Relaxed crystal structures

MnHfO3 (R-3), relaxed in r2SCAN:
{"group": "R-3", "cell": {"a": 5.396, "c": 14.402}, "sites": [["Mn", "6c", 0, 0, 0.3607], ["Hf", "6c", 0, 0, 0.1471], ["O", "18f", 0.3077, 0.0153, 0.2465]]}

HfTiO4 (C2/m), relaxed in r2SCAN:
{"group": "C2/m", "cell": {"a": 10.805, "b": 3.889, "c": 7.764, "beta": 111.12}, "sites": [["Ti", "4i", 0.1154, 0, 0.1841], ["Hf", "4i", 0.8659, 0, 0.3083], ["O", "4i", 0.3124, 0, 0.2825], ["O", "4i", 0.919, 0, 0.0791], ["O", "4i", 0.0776, 0, 0.4087], ["O", "4i", 0.654, 0, 0.2033]]}

HfTiO4 (C2/c), relaxed in r2SCAN:
{"group": "C2/c", "cell": {"a": 10.764, "b": 3.923, "c": 15.363, "beta": 109.64}, "sites": [["Hf", "8f", 0.0384, 0.2512, 0.1542], ["Ti", "8f", 0.2262, 0.2149, 0.5917], ["O", "8f", 0.0792, 0.2491, 0.6417], ["O", "8f", 0.1235, 0.2503, 0.2957], ["O", "8f", 0.1286, 0.2578, 0.4608], ["O", "8f", 0.1983, 0.2462, 0.1013]]}

HfVO4 (C2/m), relaxed in r2SCAN:
{"group": "C2/m", "cell": {"a": 10.708, "b": 3.933, "c": 7.558, "beta": 110.18}, "sites": [["V", "4i", 0.1217, 0, 0.1803], ["Hf", "4i", 0.8625, 0, 0.3103], ["O", "4i", 0.3119, 0, 0.2847], ["O", "4i", 0.913, 0, 0.0693], ["O", "4i", 0.0765, 0, 0.4018], ["O", "4i", 0.6557, 0, 0.2069]]}

HfTiO4 (C2/m), relaxed in r2SCAN:
{"group": "C2/m", "cell": {"a": 10.814, "b": 3.921, "c": 15.39, "beta": 109.93}, "sites": [["Hf", "4i", 0.1184, 0, 0.3311], ["Hf", "4i", 0.1257, 0, 0.5952], ["Ti", "4i", 0.1334, 0, 0.0908], ["Ti", "4i", 0.1343, 0, 0.8541], ["O", "4i", 0.0712, 0, 0.1917], ["O", "4i", 0.0787, 0, 0.453], ["O", "4i", 0.0847, 0, 0.962], ["O", "4i", 0.0876, 0, 0.7196], ["O", "4i", 0.3249, 0, 0.1378], ["O", "4i", 0.325, 0, 0.8983], ["O", "4i", 0.3268, 0, 0.3941], ["O", "4i", 0.3329, 0, 0.6568]]}

HfTiO4 (P21/c), relaxed in r2SCAN:
{"group": "P2_1/c", "cell": {"a": 10.317, "b": 5.134, "c": 5.33, "beta": 105.52}, "sites": [["Hf", "4e", 0.8863, 0.0533, 0.1874], ["Ti", "4e", 0.3807, 0.0843, 0.267], ["O", "4e", 0.9755, 0.7576, 0.472], ["O", "4e", 0.7754, 0.3377, 0.3052], ["O", "4e", 0.2792, 0.3209, 0.409], ["O", "4e", 0.4998, 0.8016, 0.3731]]}

HfTiO4 (C2/c), relaxed in r2SCAN:
{"group": "C2/c", "cell": {"a": 6.575, "b": 10.362, "c": 4.878, "beta": 130.71}, "sites": [["Hf", "4e", 0, 0.1301, 0.25], ["Ti", "4e", 0, 0.5991, 0.25], ["O", "8f", 0.1572, 0.2908, 0.6427], ["O", "8f", 0.2396, 0.0339, 0.7645]]}
